Relaxed point defects in InSiS3 (R-3)

Each is one defect in a periodic cell, named by the atoms that it adds and removes. Nearby atoms may have rearranged, and its site needn't be the most stable one. Unless it was free, the lattice is the bulk crystal's, which may come from another functional.

Si in place of one S atom (In10S29Si11, charge -2), loosely relaxed in r2SCAN+rVV10:
50
Lattice="0 -7.1721 -6.5051 9.3169 -5.3791 0 -3.1056 -8.9652 6.5051" pbc="T T T"
Si -0.027 -7.177 -5.433
S 8.2 -14.318 -4.927
S 2.028 -10.739 -4.864
S 2.035 -7.168 -4.852
S 5.124 -12.458 -4.761
S 8.285 -10.772 -4.84
S 5.199 -8.976 -4.837
Si 4.258 -7.275 -1.985
S 7.21 -16.176 -1.653
S 4.128 -14.351 -1.659
S 1.044 -12.534 -1.658
S 4.19 -10.899 -1.697
S 7.288 -9.061 -1.713
S 0.93 -8.985 -1.744
S 7.282 -12.59 -1.639
S 1.018 -5.34 -1.641
Si 3.139 -5.429 -1.192
Si 3.117 -16.134 -1.107
Si -0.029 -10.754 -1.144
Si 6.231 -10.799 -1.108
In 3.194 -8.813 -0.161
In 6.032 -7.145 -0.09
In 6.199 -17.942 0.022
In 0.023 -14.33 0.007
In 6.214 -14.339 -0.007
In 3.133 -12.505 0.039
In 0.067 -7.16 0.012
In -0.052 -3.59 -0.02
In 6.18 -3.627 -0.028
In 3.082 -1.803 0.007
Si 0.019 -10.743 1.112
Si 3.091 -5.361 1.093
Si 3.105 -16.143 1.151
Si 6.212 -10.752 1.156
S 2.088 -10.669 1.612
S 5.174 -16.142 1.695
S 2.077 -14.345 1.7
S 5.209 -12.581 1.685
S -0.996 -12.542 1.687
S -1.029 -8.976 1.677
S 2.053 -7.106 1.745
S -1.036 -5.4 1.692
S 5.183 -9.039 1.79
S 4.205 -14.249 4.738
S -2.074 -10.718 4.796
S 4.137 -10.743 4.838
S -2.024 -7.131 4.844
S 0.995 -12.49 4.863
S 1.052 -8.943 4.85
Si 6.223 -14.303 5.324

Si in place of one S atom (In10S29Si11, charge +3, atomic moments summing to 0.5 μB), loosely relaxed in r2SCAN+rVV10:
50
Lattice="0 -7.1721 -6.5051 9.3169 -5.3791 0 -3.1056 -8.9652 6.5051" pbc="T T T"
Si -0.05 -7.139 -5.215
S 5.156 -12.597 -4.976
S 2.146 -7.114 -4.885
S 5.172 -9.064 -4.787
S 8.223 -10.757 -4.728
S 8.463 -14.39 -4.602
Si 3.701 -6.823 -3.276
S 1.079 -12.466 -1.759
S 0.863 -5.287 -1.771
S 7.175 -12.492 -1.67
S 4.147 -10.502 -1.678
S 7.258 -16.098 -1.637
S 4.151 -14.331 -1.593
S 1.121 -8.915 -1.588
S 7.169 -8.835 -1.579
Si 2.979 -5.304 -1.526
Si 0.014 -10.706 -1.125
Si 6.208 -10.679 -1.083
Si 3.106 -16.098 -0.999
In -0.027 -14.208 -0.217
In 3.203 -12.392 -0.22
In -0.059 -7.15 -0.035
In 0.035 -3.597 0.014
In 6.183 -17.915 0.065
In 6.243 -14.35 0.08
In 3.043 -9.124 0.299
In 6.451 -7.254 0.342
Si 3.167 -5.518 0.778
Si 0.001 -10.783 1.144
Si 6.199 -10.776 1.184
Si 3.174 -16.26 1.265
S 2.194 -3.729 1.481
S -0.982 -12.625 1.626
S 2.074 -7.164 1.572
S 5.106 -12.567 1.655
S 2.064 -10.965 1.731
S -0.996 -8.989 1.73
S -1.042 -5.393 1.7
S 5.232 -16.183 1.787
S 5.176 -8.994 1.811
S 2.025 -14.604 2.067
S 1.053 -12.493 4.689
S -2.05 -10.725 4.899
S 4.125 -10.703 4.883
S 1.059 -8.91 4.891
S -2.172 -7.145 4.852
S 4.172 -14.439 4.953
Si 6.241 -14.346 5.503
In 3.128 -12.598 6.421
In 0.075 -10.83 6.412

Si in place of one S atom (In10S29Si11, charge -1, atomic moments summing to 0.5 μB), relaxed in r2SCAN+rVV10:
50
Lattice="0 -7.1721 -6.5051 9.3169 -5.3791 0 -3.1056 -8.9652 6.5051" pbc="T T T"
In 3.095 -8.944 -6.489
Si -0.01 -7.165 -5.394
S 8.25 -14.331 -4.877
S 2.067 -10.76 -4.869
S 5.145 -12.498 -4.833
S 8.265 -10.774 -4.818
S 5.183 -8.952 -4.807
S 2.053 -7.157 -4.818
Si 4.225 -7.231 -1.752
S 7.2 -16.178 -1.655
S 4.13 -14.359 -1.674
S 7.275 -12.588 -1.665
S 1.038 -12.533 -1.676
S 4.189 -10.88 -1.733
S 0.934 -8.989 -1.742
S 7.301 -9.049 -1.707
S 0.985 -5.321 -1.691
Si 3.079 -5.336 -1.264
Si 3.107 -16.135 -1.11
Si -0.039 -10.762 -1.146
Si 6.229 -10.8 -1.131
In 3.122 -8.911 -0.13
In 6.186 -7.201 -0.054
In 6.192 -17.941 0.037
In 0.022 -14.319 0.005
In 6.21 -14.343 -0.002
In 3.129 -12.523 -0.001
In 0.034 -7.169 -0.004
In -0.016 -3.595 0.001
In 6.189 -3.623 -0.032
Si 3.103 -5.38 1.037
Si 3.104 -16.133 1.148
Si 6.212 -10.756 1.131
Si 0.007 -10.743 1.11
S 2.086 -10.694 1.606
S 5.171 -16.135 1.697
S 2.077 -14.339 1.7
S 5.19 -12.564 1.678
S -1.006 -12.542 1.688
S -1.03 -8.972 1.681
S 5.191 -9.006 1.72
S 2.049 -7.11 1.692
S -1.04 -5.397 1.682
S 4.201 -14.296 4.779
S 1.003 -12.454 4.83
S 4.127 -10.754 4.843
S -2.064 -10.717 4.82
S 1.044 -8.934 4.843
S -2.04 -7.134 4.851
Si 6.233 -14.307 5.359

S in place of one In atom (In9S31Si10, charge +1), relaxed in r2SCAN+rVV10:
50
Lattice="0 -7.1721 -6.5051 9.3169 -5.3791 0 -3.1056 -8.9652 6.5051" pbc="T T T"
Si -0.004 -7.175 -5.367
S 8.286 -14.357 -4.814
S 5.115 -12.602 -4.776
S 2.049 -10.75 -4.813
S 8.261 -10.774 -4.82
S 5.177 -8.958 -4.843
S 2.062 -7.145 -4.823
S 7.235 -16.137 -1.717
S 4.11 -14.342 -1.737
S 1.036 -12.481 -1.726
S 7.361 -12.538 -1.657
S 4.18 -10.777 -1.709
S 7.256 -8.95 -1.678
S 4.148 -7.183 -1.656
S 0.975 -8.858 -1.646
S 0.983 -5.483 -1.608
Si 3.092 -16.143 -1.163
Si -0.027 -10.72 -1.159
Si 6.245 -10.743 -1.146
Si 3.09 -5.418 -1.097
In 6.195 -14.351 -0.071
In -0.007 -17.903 0.007
In 6.179 -17.939 -0.012
In -0.013 -14.326 -0.03
In 3.1 -12.566 -0.033
In 3.12 -8.981 -0.015
S 0.009 -7.177 -0.019
In 6.219 -7.175 0.029
In 0 -3.577 0.001
In 6.187 -3.599 0.008
Si 3.101 -16.129 1.097
Si 6.216 -10.809 1.104
Si 0.016 -10.722 1.091
Si 3.053 -5.379 1.159
S 5.177 -16.123 1.639
S 2.057 -14.343 1.647
S 5.182 -12.59 1.638
S 2.078 -10.756 1.642
S -0.99 -8.866 1.58
S 1.933 -7.178 1.617
S -0.985 -5.494 1.602
S -1.039 -12.493 1.658
S 5.21 -9.013 1.686
S 4.122 -14.352 4.846
S 0.971 -12.58 4.837
S -2.072 -10.754 4.825
S 4.115 -10.769 4.806
S 1.02 -8.957 4.804
S -2.096 -7.171 4.823
Si 6.196 -14.348 5.383

S in place of one In atom (In9S31Si10, charge -1), loosely relaxed in r2SCAN+rVV10:
50
Lattice="0 -7.1721 -6.5051 9.3169 -5.3791 0 -3.1056 -8.9652 6.5051" pbc="T T T"
In 3.137 -8.983 -6.487
Si 0.025 -7.215 -5.389
S 8.363 -14.446 -4.911
S 5.271 -12.489 -4.941
S 2.098 -10.796 -4.852
S 8.314 -10.795 -4.841
S 5.228 -8.959 -4.848
S 2.089 -7.175 -4.831
S 6.987 -12.523 -2.053
S 7.273 -16.173 -1.671
S 4.064 -14.318 -1.732
S 7.255 -8.982 -1.655
S 0.925 -8.902 -1.682
S 4.163 -7.14 -1.698
S 1.064 -5.424 -1.717
S 1.014 -12.528 -1.634
S 4.073 -10.635 -1.591
Si 3.086 -16.117 -1.153
Si 6.197 -10.804 -1.201
Si 0.024 -10.688 -1.121
Si 3.081 -5.377 -1.139
In 6.211 -14.221 -0.284
In 0.129 -3.684 -0.154
In 6.21 -17.901 0.047
In -0.004 -14.334 0.01
In 3.106 -12.489 -0.018
In 2.915 -8.789 -0.033
In 6.209 -7.221 0.006
S -0.499 -7.293 0.631
Si 3.116 -16.118 1.104
Si 6.214 -10.827 1.078
Si 0.052 -10.731 1.139
Si 3.174 -5.417 1.127
S 5.181 -16.08 1.608
S 5.201 -12.623 1.607
S 2.074 -14.328 1.657
S -1.02 -12.482 1.716
S 2.09 -10.701 1.705
S 5.275 -9.044 1.694
S -1.169 -8.983 1.768
S -1.019 -5.629 1.8
S 2.418 -7.189 1.895
S 4.181 -14.362 4.791
S 1.037 -12.539 4.829
S -2.017 -10.719 4.781
S 4.159 -10.72 4.809
S 1.017 -8.965 4.832
S -2.082 -7.151 4.859
Si 6.229 -14.35 5.366
In 3.141 -12.555 6.424

S in place of one In atom (In9S31Si10, charge -3), loosely relaxed in r2SCAN+rVV10:
50
Lattice="0 -7.1721 -6.5051 9.3169 -5.3791 0 -3.1056 -8.9652 6.5051" pbc="T T T"
Si 0.016 -7.193 -5.385
S 5.167 -12.501 -4.921
S 2.081 -10.787 -4.877
S 8.347 -10.732 -4.898
S 8.311 -14.34 -4.843
S 5.208 -8.977 -4.834
S 2.092 -7.205 -4.843
S 6.909 -12.313 -2.363
S 1.122 -9.135 -1.869
S 1.105 -5.335 -1.839
S 4.042 -10.624 -1.666
S 7.244 -8.907 -1.657
S 4.17 -7.116 -1.711
S 4.289 -14.328 -1.553
S 1.037 -12.597 -1.603
S 7.271 -16.105 -1.546
Si 6.123 -10.698 -1.24
Si 3.082 -5.354 -1.193
Si 3.202 -16.09 -1.065
Si 0.062 -10.729 -1.085
S 8.013 -12.711 -0.651
In 6.305 -17.927 -0.007
In 0.065 -14.377 0.018
In 3.18 -12.501 -0.034
In 2.867 -8.798 -0.027
In 6.212 -7.202 0.04
In -0.006 -3.927 -0.003
In 3.087 -1.838 -0.016
In 6.479 -14.353 0.382
Si 6.25 -10.742 1.05
Si 3.074 -5.425 1.069
Si 3.157 -16.147 1.183
Si 0.043 -10.764 1.198
S -0.95 -12.632 1.649
S 5.081 -8.974 1.554
S 2.128 -14.366 1.719
S 5.163 -12.482 1.708
S 2.124 -10.787 1.665
S 2.057 -7.116 1.716
S 5.204 -16.209 1.782
S -1.166 -5.162 1.889
S -0.931 -9.176 2.09
S 4.187 -14.338 4.827
S 1.084 -12.521 4.827
S 4.202 -10.711 4.848
S -2.027 -7.213 4.822
S -2.093 -10.818 4.887
S 1.137 -8.965 4.872
Si 6.25 -14.373 5.376
In 3.14 -12.541 6.464

S in place of one In atom (In9S31Si10, charge -5), loosely relaxed in r2SCAN+rVV10:
50
Lattice="0 -7.1721 -6.5051 9.3169 -5.3791 0 -3.1056 -8.9652 6.5051" pbc="T T T"
Si -0.062 -7.137 -5.362
S 5.254 -12.383 -4.989
S 8.302 -10.657 -4.863
S 5.037 -8.971 -4.923
S 2.044 -7.195 -4.912
S 8.272 -14.235 -4.721
S 1.299 -5.257 -2.16
S 6.96 -12.378 -2.068
S 1.131 -9.229 -2.127
S 1.009 -12.578 -1.671
S 4.21 -7.202 -1.658
S 4.189 -14.345 -1.602
S 4.069 -10.603 -1.589
S 7.238 -15.921 -1.532
S 7.38 -9.017 -1.513
Si 0.043 -10.709 -1.188
Si 3.161 -5.394 -1.248
Si 3.103 -16.065 -1.124
Si 6.14 -10.727 -1.122
In -0.018 -14.412 -0.158
In 3.207 -12.538 -0.077
In 2.908 -1.877 -0.083
In 7.188 -13.737 0.032
In 2.546 -8.629 -0.033
In -0.003 -4.914 -0.03
In 6.204 -17.704 0.093
In 6.304 -7.268 0.149
S 0.105 -7.353 0.434
Si 3.043 -16.157 1.127
Si -0.014 -10.788 1.12
Si 3.18 -5.39 1.053
Si 6.156 -10.684 1.178
S -0.939 -12.695 1.479
S 1.912 -3.722 1.466
S 2.022 -14.348 1.617
S 5.284 -12.612 1.591
S 2.065 -10.734 1.603
S 4.955 -8.986 1.579
S 5.014 -16.188 1.807
S -1.346 -9.583 2.131
S 2.614 -7.068 2.065
S -1.354 -4.947 2.121
S 4.13 -14.345 4.837
S 1.092 -12.519 4.805
S 4.187 -10.663 4.821
S 1.048 -9.002 4.758
S -2.162 -7.129 4.825
S -2.198 -10.761 4.895
Si 6.187 -14.336 5.397
In 3.156 -12.48 6.424

S in place of one In atom (In9S31Si10, charge -2, atomic moments summing to 0.7 μB), relaxed in r2SCAN+rVV10:
50
Lattice="0 -7.1721 -6.5051 9.3169 -5.3791 0 -3.1056 -8.9652 6.5051" pbc="T T T"
Si 0.023 -7.206 -5.383
S 5.169 -12.502 -4.903
S 2.074 -10.766 -4.853
S 8.336 -10.763 -4.87
S 8.309 -14.357 -4.843
S 5.207 -8.978 -4.824
S 2.096 -7.21 -4.841
S 6.863 -12.332 -2.319
S 0.985 -9.019 -1.772
S 1.114 -5.308 -1.837
S 4.012 -10.607 -1.674
S 7.237 -8.878 -1.696
S 4.152 -7.12 -1.676
S 7.254 -16.14 -1.566
S 4.298 -14.336 -1.551
S 1.052 -12.556 -1.646
Si 6.097 -10.623 -1.259
Si 3.082 -5.338 -1.167
Si 3.203 -16.102 -1.068
Si 0.022 -10.761 -1.065
S -1.198 -7.392 -0.74
In 6.283 -17.966 0.017
In 0.07 -14.376 0.005
In 3.172 -12.525 -0.029
In 2.888 -8.772 0.038
In 6.22 -7.171 0.028
In 0.018 -3.863 -0.023
In 3.101 -1.83 -0.011
In 6.466 -14.421 0.353
Si 6.256 -10.73 1.032
Si 3.07 -5.406 1.1
Si 3.154 -16.153 1.182
Si 0.039 -10.785 1.212
S 5.21 -12.507 1.644
S 5.119 -8.977 1.574
S 2.13 -14.364 1.713
S -0.949 -12.65 1.655
S 2.13 -10.788 1.658
S 5.202 -16.228 1.788
S 2.063 -7.105 1.755
S -1.118 -5.267 1.779
S -0.936 -9.169 2.053
S 4.188 -14.325 4.826
S 1.092 -12.519 4.837
S 4.204 -10.722 4.846
S -2.023 -7.205 4.828
S -2.08 -10.805 4.874
S 1.139 -8.953 4.864
Si 6.252 -14.37 5.376
In 3.138 -12.535 6.477

S in place of one In atom (In9S31Si10, charge -4, atomic moments summing to 0.7 μB), loosely relaxed in r2SCAN+rVV10:
50
Lattice="0 -7.1721 -6.5051 9.3169 -5.3791 0 -3.1056 -8.9652 6.5051" pbc="T T T"
Si -0.021 -7.184 -5.339
S 5.133 -12.539 -4.929
S 8.294 -14.312 -4.773
S 8.314 -10.723 -4.821
S 5.146 -8.981 -4.844
S 2.073 -7.218 -4.847
S 6.706 -12.5 -2.21
S 1.309 -5.159 -2.094
S 1.133 -9.139 -1.926
S 4.119 -14.37 -1.693
S 4.258 -7.149 -1.729
S 0.991 -12.585 -1.65
S 4.123 -10.638 -1.594
S 7.327 -9.005 -1.576
S 7.255 -15.932 -1.477
Si 3.184 -5.358 -1.273
Si 3.12 -16.113 -1.104
Si 6.23 -10.806 -1.11
Si 0.071 -10.708 -1.106
S -0.686 -6.905 -0.385
In 3.19 -12.574 -0.101
In 2.904 -8.843 -0.088
In 2.986 -1.868 -0.051
In 3.152 -19.709 0.026
In 0.006 -14.389 -0.029
In -0.043 -4.445 0.013
In 6.232 -17.793 0.081
In 6.294 -7.234 0.079
In 6.878 -13.952 0.187
Si 3.079 -5.475 0.992
Si 3.128 -16.164 1.151
Si 0.074 -10.774 1.176
Si 6.225 -10.714 1.192
S 1.991 -3.711 1.543
S -0.951 -12.623 1.592
S 5.229 -12.58 1.645
S 2.154 -10.838 1.632
S 5.026 -8.963 1.586
S 2.05 -7.157 1.639
S 2.082 -14.373 1.652
S 5.145 -16.137 1.758
S -0.93 -9.241 2.119
S -1.308 -5.028 2.206
S 4.172 -14.338 4.872
S 1.17 -12.5 4.853
S -2.139 -10.774 4.881
S 4.201 -10.713 4.861
S 1.048 -9.009 4.86
S -2.105 -7.145 4.88
Si 6.234 -14.355 5.421

S in place of one Si atom (In10S31Si9, charge +2), loosely relaxed in r2SCAN+rVV10:
50
Lattice="0 -7.1721 -6.5051 9.3169 -5.3791 0 -3.1056 -8.9652 6.5051" pbc="T T T"
S 0.001 -7.18 -5.413
S 5.191 -12.546 -4.882
S 2.071 -10.752 -4.87
S 8.347 -14.242 -4.803
S 8.342 -10.879 -4.799
S 5.187 -8.999 -4.802
S 1.946 -7.174 -4.791
S 7.259 -16.102 -1.712
S 1.069 -12.52 -1.709
S 7.257 -12.53 -1.659
S 4.15 -10.75 -1.661
S 1.029 -8.954 -1.672
S 7.248 -8.952 -1.652
S 4.114 -7.179 -1.733
S 1.028 -5.403 -1.713
S 4.131 -14.337 -1.647
Si 3.092 -5.391 -1.167
Si 3.109 -16.127 -1.1
Si 6.209 -10.757 -1.104
Si 0.008 -10.748 -1.136
In 6.242 -17.824 -0.035
In 0.083 -14.266 -0.05
In 6.221 -14.318 0.006
In 3.123 -12.529 0.032
In 3.082 -8.979 0.005
In 0.003 -7.194 0.029
In 6.11 -7.216 -0.042
In 0.009 -3.691 -0.038
Si -0.001 -10.761 1.125
Si 3.105 -5.387 1.096
Si 3.102 -16.155 1.163
Si 6.218 -10.747 1.158
S -1.041 -12.577 1.645
S 5.171 -16.178 1.704
S 2.035 -14.387 1.712
S 5.191 -12.547 1.702
S 2.061 -10.765 1.697
S -1.044 -8.986 1.7
S 5.193 -8.947 1.703
S 2.088 -7.168 1.682
S -1.028 -5.347 1.713
S 1.01 -12.558 4.765
S 4.168 -14.35 4.883
S 4.149 -10.755 4.862
S -2.08 -10.737 4.888
S 1.028 -8.973 4.867
S -2.082 -7.182 4.891
Si 6.218 -14.34 5.281
In 3.033 -12.536 6.447
In 0.053 -10.808 6.484

S in place of one Si atom (In10S31Si9, charge -2), loosely relaxed in r2SCAN+rVV10:
50
Lattice="0 -7.1721 -6.5051 9.3169 -5.3791 0 -3.1056 -8.9652 6.5051" pbc="T T T"
S 8.273 -10.764 -5.245
S 5.293 -8.957 -4.884
S 5.114 -12.505 -4.841
S 2.036 -10.765 -4.813
S 2.543 -7.046 -4.798
S 0.49 -7.88 -4.75
S 4.155 -14.318 -1.758
S 7.229 -12.546 -1.752
S 7.197 -8.982 -1.772
S 7.245 -16.133 -1.729
S 1.02 -12.532 -1.72
S 4.126 -10.755 -1.736
S 1.019 -8.962 -1.704
S 4.129 -7.12 -1.692
S 1.006 -5.333 -1.707
Si 3.115 -16.115 -1.225
Si -0.017 -10.754 -1.162
Si 6.204 -10.747 -1.199
Si 3.066 -5.336 -1.138
In 6.189 -17.896 -0.068
In 6.21 -14.328 -0.059
In 3.134 -12.543 -0.067
In 3.074 -8.962 -0.062
In -0.025 -7.133 -0.071
In -0.002 -17.851 0.038
In 0.037 -14.298 -0.012
In 6.132 -7.167 0.003
In -0.065 -3.513 0.024
Si 3.157 -16.122 1.04
Si -0.028 -10.753 1.096
Si 6.18 -10.78 1.065
Si 3.073 -5.348 1.118
S 5.214 -16.095 1.614
S 2.198 -14.297 1.626
S 5.17 -12.568 1.615
S 2.041 -10.761 1.605
S 5.04 -9.065 1.631
S -1.033 -8.951 1.615
S 2.043 -7.167 1.612
S -1.094 -5.493 1.65
S -1.04 -12.506 1.671
S 7.925 -7.509 1.654
S 4.136 -10.703 4.681
S 1.072 -8.915 4.741
S 0.987 -12.51 4.807
S 4.308 -14.405 5.097
S -2.099 -7.321 5.102
S -2.165 -10.551 5.19
Si 6.112 -14.154 6.333
In 3.086 -12.519 6.387

S in place of one Si atom (In10S31Si9, charge -4), loosely relaxed in r2SCAN+rVV10:
50
Lattice="0 -7.1721 -6.5051 9.3169 -5.3791 0 -3.1056 -8.9652 6.5051" pbc="T T T"
In 6.202 -10.723 -6.41
In 2.991 -8.851 -6.433
S 8.442 -10.657 -5.156
S 2.034 -6.9 -5.153
S 1.972 -10.742 -4.87
S 5.078 -12.473 -4.828
S 5.156 -8.84 -4.823
S -0.364 -8.173 -4.653
S 4.011 -6.692 -2.351
S 7.173 -9.083 -1.897
S 4.195 -14.383 -1.77
S 1.104 -12.486 -1.753
S 7.386 -16.101 -1.723
S 7.281 -12.572 -1.698
S 4.194 -10.81 -1.692
S 1.242 -8.957 -1.664
S 0.96 -5.251 -1.732
Si 3.064 -5.216 -1.275
Si 3.095 -16.121 -1.192
Si 6.231 -10.79 -1.106
Si 0.145 -10.682 -1.147
In 5.824 -7.19 -0.438
In 0.023 -14.236 -0.155
In 6.239 -17.874 -0.13
In 6.292 -14.383 -0.076
In 3.211 -12.521 -0.067
In 0.148 -7.223 -0.13
In -0.15 -3.589 -0.063
Si -3.059 -15.933 0.022
In 3.62 -8.835 0.306
Si 3.074 -5.303 1.02
Si 3.129 -16.069 1.061
Si 0.114 -10.741 1.1
Si 6.285 -10.916 1.198
S 7.551 -7.8 1.515
S 5.188 -16.115 1.623
S 2.159 -14.232 1.55
S 5.266 -12.756 1.582
S -0.951 -12.473 1.637
S 2.178 -10.737 1.637
S -0.939 -8.982 1.619
S -0.947 -5.651 1.611
S 2.088 -7.076 1.665
S 5.26 -9.523 2.294
S 1.064 -8.889 4.731
S 4.054 -10.778 4.85
S 0.952 -12.309 4.907
S -2.178 -7.271 4.991
S -2.28 -10.527 5.236
S 4.294 -14.332 5.261

S in place of one Si atom (In10S31Si9, charge -1, atomic moments summing to 0.7 μB), loosely relaxed in r2SCAN+rVV10:
50
Lattice="0 -7.1721 -6.5051 9.3169 -5.3791 0 -3.1056 -8.9652 6.5051" pbc="T T T"
S 8.226 -10.72 -5.295
S 5.144 -12.506 -4.863
S 5.25 -8.969 -4.892
S 2.055 -10.779 -4.83
S 0.392 -7.658 -4.709
S 2.479 -7.152 -4.749
S 7.25 -16.113 -1.736
S 4.141 -14.313 -1.74
S 1.024 -12.542 -1.723
S 7.234 -12.546 -1.745
S 4.135 -10.746 -1.722
S 1.028 -8.971 -1.708
S 7.212 -8.974 -1.743
S 4.155 -7.134 -1.69
S 1.014 -5.356 -1.715
Si 3.106 -16.114 -1.215
Si -0.009 -10.762 -1.165
Si 6.21 -10.752 -1.186
Si 3.075 -5.363 -1.15
In 6.191 -17.843 -0.085
In 3.119 -12.542 -0.055
In -0.014 -7.168 -0.06
In 0.004 -17.9 -0.007
In 0.04 -14.31 0.003
In 6.207 -14.321 -0.047
In 3.098 -8.961 -0.048
In 6.176 -7.175 0.025
In -0.04 -3.573 -0.009
Si 3.141 -16.14 1.051
Si -0.018 -10.764 1.094
Si 6.2 -10.787 1.077
Si 3.094 -5.368 1.109
S 5.195 -16.09 1.629
S 2.146 -14.333 1.643
S 5.167 -12.566 1.632
S 2.054 -10.767 1.616
S -1.033 -8.97 1.63
S 5.114 -9.034 1.646
S 2.065 -7.178 1.621
S -1.066 -5.491 1.645
S -1.048 -12.525 1.664
S 8.064 -7.509 1.701
S 4.129 -10.691 4.666
S 0.96 -12.522 4.761
S 1.047 -8.928 4.772
S 4.27 -14.402 5.059
S -2.087 -7.285 5.094
S -2.196 -10.521 5.224
Si 6.071 -14.101 6.245
In 3.04 -12.499 6.333
